Relaxed structures: OsTlO3

Films of OsTlO3 with (11-20) faces were cut to different thicknesses. Each has the bulk's composition, and bare surfaces. Indices refer to the conventional cell of the ordered crystal (R-3). The in-plane lattice was held at the bulk's, and all atoms relaxed.

OsTlO3 (R-3), relaxed in PBEsol:
{"group": "R-3", "cell": {"a": 5.344, "c": 19.884}, "sites": [["O", "18f", 0.0001, 0.6144, 0.9489], ["Os", "6c", 0, 0, 0.3334], ["Tl", "6c", 0, 0, 0.1237]]}

The (11-20) surface of OsTlO3 (R-3), 5.4 Å film, relaxed in PBEsol:
20
Lattice="9.0627 -0.1717 0 -2.6359 6.8311 0 0 0 17.8245" pbc="T T F"
Tl 5.63 1.121 6.634
O 3.162 0.63 6.943
O 5.8 3.582 6.855
Tl 1.281 4.781 6.98
O 9.035 -0.124 7.254
Os 1.699 0.461 7.946
Os 6.008 4.962 7.926
O 1.374 2.469 8.069
O 4.003 5.333 8.094
O -1.149 5.359 8.297
O 1.727 4.801 9.528
O 5.637 4.656 9.73
O 1.84 0.861 9.756
Os 1.515 2.869 9.878
Os 3.632 5.027 9.898
O 3.241 3.282 10.57
Tl -0.704 5.38 10.845
O 0.052 2.699 10.881
O 3.84 6.407 10.97
Tl 6.646 2.037 11.191

The (11-20) surface of OsTlO3 (R-3), 8.2 Å film, relaxed in PBEsol:
30
Lattice="9.0627 -0.1717 0 -2.6359 6.8311 0 0 0 20.544" pbc="T T F"
O 5.432 4.599 5.864
O 2.121 1.875 7.054
Tl 1.67 4.403 7.351
Os 5.692 5.258 7.409
O 8.257 0.366 7.553
Tl 4.632 1.504 7.579
O -1.56 5.966 7.695
Os 0.939 1.053 8.122
O 3.957 5.1 8.313
O 5.997 3.885 8.691
O 0.687 2.875 9.077
O 3.688 2.422 9.729
O 1.31 0.715 9.903
Os 4.499 4.163 9.993
Tl -0.873 4.984 10.23
Tl 7.3 1.675 10.314
Os 1.928 2.496 10.551
O 5.117 5.944 10.641
O 2.739 4.237 10.815
O 5.74 3.784 11.467
O 0.429 2.774 11.853
O 2.47 1.559 12.231
Os 5.488 5.607 12.422
O 7.986 0.694 12.849
Tl 1.795 5.155 12.965
O -1.831 6.293 12.991
Os 0.735 1.402 13.135
Tl 4.757 2.256 13.193
O 4.306 4.784 13.49
O 0.995 2.06 14.68

The (11-20) surface of OsTlO3 (R-3), 10.9 Å film, relaxed in PBEsol:
40
Lattice="9.0627 -0.1717 0 -2.6359 6.8311 0 0 0 23.2635" pbc="T T F"
O 2.08 1.927 6.501
O 4.625 4.49 6.495
Tl 4.636 1.928 7.314
O -1.769 6.003 7.319
Tl 1.854 4.606 7.428
O 8.221 0.633 7.493
Os 1.058 1.062 7.64
Os 5.414 5.554 7.641
O 0.827 2.712 8.809
O 3.768 5.75 8.804
O 1.998 0.644 9.21
O 5.864 4.646 9.22
O 3.726 2.842 9.511
Tl 7.295 1.495 10.158
Tl -0.777 5.092 10.178
Os 2.035 2.322 10.291
Os 4.175 4.552 10.287
O 2.325 4.189 10.845
O 0.482 1.842 11.382
O 4.589 6.113 11.395
O 2.731 1.487 11.882
O 5.051 3.876 11.868
O -1.748 5.972 12.418
Os 1.178 1.007 12.973
Os 5.465 5.437 12.976
Tl 4.981 1.663 13.105
Tl 1.355 5.069 13.085
O 8.55 0.316 13.753
O 3.776 5.343 14.044
O 1.215 2.686 14.054
O 2.386 0.617 14.455
O 5.873 4.239 14.46
Os 2.155 2.267 15.624
Os 4.227 4.435 15.622
O 4.055 2.525 15.77
Tl -1.276 5.555 15.835
Tl 7.64 1.23 15.949
O 2.347 4.157 15.944
O 1.133 1.403 16.763
O 5.015 5.499 16.769
